Relaxed point defects in Al2Te3 (Cc)

Each is one defect in a periodic cell, named by the atoms that it adds and removes. Nearby atoms may have rearranged, and its site needn't be the most stable one. Unless it was free, the lattice is the bulk crystal's, which may come from another functional.

Al in place of one Te atom (Al21Te29, charge -1), relaxed in r2SCAN+rVV10:
50
Lattice="-9.6143 0 6.8073 -8.5457 6.3655 -6.9093 -8.5457 -6.3655 -6.9093" pbc="T T T"
Al -14.543 0.98 -10.388
Te -15.891 -1.185 -9.703
Te -12.143 -3.125 -9.617
Te -19.376 1.089 -9.435
Te -12.203 1.064 -9.369
Al -15.615 -1.171 -7.057
Al -12.184 -3.202 -6.981
Al -22.857 -1.196 -7.009
Al -15.883 3.166 -6.931
Te -16.927 -3.319 -6.173
Te -24.357 0.953 -6.223
Te -9.653 -3.316 -6.12
Te -20.455 -0.96 -6.085
Te -17.023 0.934 -6.092
Te -9.982 0.976 -6.128
Te -13.364 3.05 -6.06
Te -13.291 -1.103 -6.008
Te -9.66 5.235 -5.964
Al -6.061 2.865 -3.843
Al -20.799 3.167 -3.582
Al -13.173 -5.171 -3.519
Al -17.063 -3.166 -3.522
Al -9.789 -3.152 -3.467
Al -9.592 1.068 -3.498
Al -16.937 1.136 -3.426
Al -13.468 3.319 -3.398
Te -18.285 3.312 -2.844
Te -14.669 5.551 -2.75
Te -7.237 -3.149 -2.679
Te -14.521 -2.969 -2.741
Te -18.366 -0.988 -2.712
Te -11.119 -0.974 -2.699
Te -10.898 3.264 -2.691
Te -3.825 -0.988 -2.61
Te -7.285 1.026 -2.446
Te -14.731 1.443 -2.021
Al -18.156 3.113 -0.163
Al -14.665 -3.148 -0.082
Al -10.783 -1.074 -0.054
Al -18.084 -1.063 -0.048
Al -3.475 -1.125 0.049
Al -10.926 3.228 -0.026
Al -15.675 3.083 0.337
Te -12.119 -3.256 0.679
Te -12.19 1.026 0.801
Te -4.924 1.009 0.755
Te -8.422 -1.079 0.906
Te -15.724 -1.032 0.94
Al -11.896 1.067 3.455
Te -9.521 1.057 4.37

Al in place of one Te atom (Al21Te29, charge -3), loosely relaxed in r2SCAN+rVV10:
50
Lattice="-9.6143 0 6.8073 -8.5457 6.3655 -6.9093 -8.5457 -6.3655 -6.9093" pbc="T T T"
Al -14.585 1.104 -10.349
Te -12.279 -3.081 -9.638
Te -15.934 -1.003 -9.611
Te -19.44 1.104 -9.425
Te -12.223 1.134 -9.354
Al -12.236 -3.165 -7.02
Al -15.649 -1.071 -7.022
Al -15.865 3.199 -6.925
Al -8.477 -1.002 -6.837
Te -16.977 -3.248 -6.187
Te -24.396 0.945 -6.159
Te -17.137 0.993 -6.159
Te -9.691 -3.253 -6.124
Te -9.89 1.086 -6.114
Te -13.318 3.111 -6.111
Te -13.322 -1.088 -5.955
Te -20.69 -1.024 -6.037
Te -9.593 5.271 -5.952
Al -6.248 3.144 -4.324
Al -13.261 -5.304 -3.489
Al -9.817 -3.157 -3.47
Al -17.096 -3.147 -3.527
Al -9.563 1.097 -3.495
Al -16.971 1.152 -3.501
Al -20.672 3.199 -3.503
Al -13.477 3.319 -3.453
Te -14.545 -3.067 -2.722
Te -7.27 -3.008 -2.671
Te -18.378 -0.971 -2.706
Te -11.065 -0.964 -2.655
Te -10.924 3.272 -2.685
Te -3.794 -0.968 -2.618
Te -14.549 1.1 -2.59
Te -7.224 1.28 -2.591
Te -18.189 3.279 -2.639
Te -14.69 5.433 -2.581
Al -14.65 -3.237 -0.052
Al -10.714 -1.07 -0.014
Al -3.398 -1.077 0.029
Al -11.008 3.276 -0.018
Al -15.256 2.23 0.147
Al -17.643 3.194 0.2
Al -14.692 4.711 0.286
Te -12.079 -3.237 0.736
Te -12.198 1.002 0.753
Te -4.92 1.005 0.76
Te -15.687 -1.059 0.881
Te -8.366 -1.058 0.968
Al -11.987 1.171 3.432
Te -9.592 1.08 4.321

Al in place of one Te atom (Al21Te29, charge +2, atomic moments summing to 0.4 μB), relaxed in r2SCAN+rVV10:
50
Lattice="-9.6143 0 6.8073 -8.5457 6.3655 -6.9093 -8.5457 -6.3655 -6.9093" pbc="T T T"
Al -14.446 0.904 -10.42
Te -12.136 -3.094 -9.635
Te -15.984 -1.126 -9.606
Te -19.418 1.039 -9.446
Te -12.122 1.007 -9.396
Al -12.264 -3.133 -6.965
Al -22.903 -1.071 -7.034
Al -8.677 3.246 -6.956
Al -15.677 -1.088 -6.938
Al -15.852 3.252 -6.944
Al -8.361 -0.995 -6.667
Te -9.688 -3.272 -6.202
Te -24.443 0.98 -6.215
Te -17.153 1.033 -6.227
Te -9.976 1.052 -6.162
Te -13.305 3.098 -6.223
Te -16.99 -3.253 -6.135
Te -9.757 5.392 -6.067
Te -20.577 -1.064 -5.992
Te -13.333 -1.054 -5.936
Al -6.34 -1.279 -4.742
Al -9.887 -3.222 -3.574
Al -16.81 1.121 -3.554
Al -20.634 3.085 -3.592
Al -6.083 3.122 -3.588
Al -9.677 1.055 -3.543
Al -13.362 3.228 -3.548
Al -13.256 -5.189 -3.434
Al -17.06 -3.172 -3.449
Te -7.129 0.778 -2.891
Te -7.279 -3.206 -2.829
Te -3.787 -1.041 -2.793
Te -18.118 3.32 -2.804
Te -14.678 5.397 -2.76
Te -11.096 -1.024 -2.726
Te -14.426 1.085 -2.653
Te -10.791 3.311 -2.731
Te -14.566 -2.991 -2.523
Te -18.199 -0.944 -2.546
Al -10.752 -1.085 -0.079
Al -10.98 3.193 -0.068
Al -3.603 -1.014 -0.041
Al -14.636 -3.068 0.215
Te -15.711 3.072 0.576
Te -12.031 -3.31 0.669
Te -12.284 0.972 0.656
Te -8.374 -0.983 0.836
Te -5.016 1.085 0.783
Al -11.915 1.093 3.284
Te -9.586 1.031 4.304

Al in place of one Te atom (Al21Te29, charge +4, atomic moments summing to 0.6 μB), relaxed in r2SCAN+rVV10:
50
Lattice="-9.6143 0 6.8073 -8.5457 6.3655 -6.9093 -8.5457 -6.3655 -6.9093" pbc="T T T"
Al -15.073 1.077 -10.924
Te -12.54 0.884 -10.105
Te -16.035 -1.084 -9.561
Te -12.073 -3.093 -9.538
Te -19.333 1 -9.442
Al -12.313 -3.166 -6.913
Al -15.637 -1.065 -6.918
Al -15.818 3.138 -6.912
Al -8.158 -5.314 -6.27
Te -13.222 2.995 -6.2
Te -16.91 -3.3 -6.074
Te -20.563 -0.914 -6.086
Te -17.127 0.984 -6.115
Te -9.889 1.043 -6.068
Te -9.756 -3.117 -5.953
Te -13.239 -0.963 -6.02
Te -9.73 5.25 -5.786
Al -20.802 3.104 -3.635
Al -13.163 -5.345 -3.455
Al -16.825 1.089 -3.478
Al -13.361 3.071 -3.535
Al -17.01 -3.121 -3.414
Al -9.53 1.123 -3.405
Al -6.125 3.151 -3.356
Al -9.824 -3.097 -3.239
Te -14.422 -3.052 -2.855
Te -18.26 3.246 -2.792
Te -14.715 5.288 -2.787
Te -7.253 -3.084 -2.664
Te -18.349 -0.969 -2.673
Te -3.816 -1.043 -2.606
Te -11.094 -0.884 -2.602
Te -10.87 3.291 -2.607
Te -7.176 1.014 -2.428
Te -14.491 1.058 -2.449
Te -17.941 -5.328 -2.275
Al -14.237 -2.545 -0.332
Al -14.125 4.689 -0.338
Al -17.965 -0.963 -0.066
Al -18.205 3.17 -0.147
Al -3.577 -1.069 0.022
Al -10.589 -0.989 0.008
Al -10.885 3.199 0.068
Te -11.915 -3.234 0.616
Te -5.007 1.013 0.809
Te -15.704 2.972 0.766
Te -8.23 -1.048 0.934
Te -12.064 1.012 0.974
Te -15.673 -1.083 1.093
Al -11.868 1.019 3.628

Al in place of one Te atom (Al21Te29, charge -2, atomic moments summing to 0.3 μB), loosely relaxed in r2SCAN+rVV10:
50
Lattice="-9.6143 0 6.8073 -8.5457 6.3655 -6.9093 -8.5457 -6.3655 -6.9093" pbc="T T T"
Al -14.563 1.005 -10.377
Te -12.197 -3.1 -9.599
Te -15.926 -1.113 -9.625
Te -19.395 1.101 -9.439
Te -12.21 1.082 -9.379
Al -12.207 -3.182 -6.972
Al -15.649 -1.12 -7.018
Al -22.914 -1.317 -6.928
Al -15.872 3.174 -6.945
Te -16.948 -3.302 -6.175
Te -24.36 0.929 -6.211
Te -9.667 -3.299 -6.12
Te -20.484 -0.956 -6.076
Te -17.086 0.969 -6.136
Te -9.959 0.989 -6.117
Te -13.335 3.073 -6.111
Te -13.318 -1.097 -5.966
Te -9.622 5.222 -5.958
Al -6.142 2.974 -3.882
Al -20.762 3.183 -3.56
Al -13.202 -5.206 -3.51
Al -17.081 -3.153 -3.527
Al -9.796 -3.143 -3.467
Al -16.935 1.149 -3.483
Al -9.585 1.072 -3.488
Al -13.462 3.298 -3.458
Te -18.262 3.296 -2.78
Te -7.24 -3.107 -2.694
Te -14.535 -3.006 -2.731
Te -18.365 -0.973 -2.714
Te -11.109 -0.97 -2.677
Te -10.905 3.266 -2.693
Te -14.659 5.502 -2.713
Te -3.818 -0.973 -2.617
Te -7.284 1.075 -2.447
Te -14.658 1.314 -2.271
Al -14.665 -3.187 -0.068
Al -18.001 3.093 -0.065
Al -18.076 -1.051 -0.049
Al -10.758 -1.056 -0.029
Al -3.43 -1.108 0.032
Al -10.962 3.234 -0.023
Al -15.52 2.844 0.38
Te -12.108 -3.241 0.697
Te -12.239 1.024 0.767
Te -4.918 1.003 0.758
Te -8.391 -1.08 0.927
Te -15.705 -1.046 0.907
Al -11.942 1.115 3.426
Te -9.557 1.065 4.33
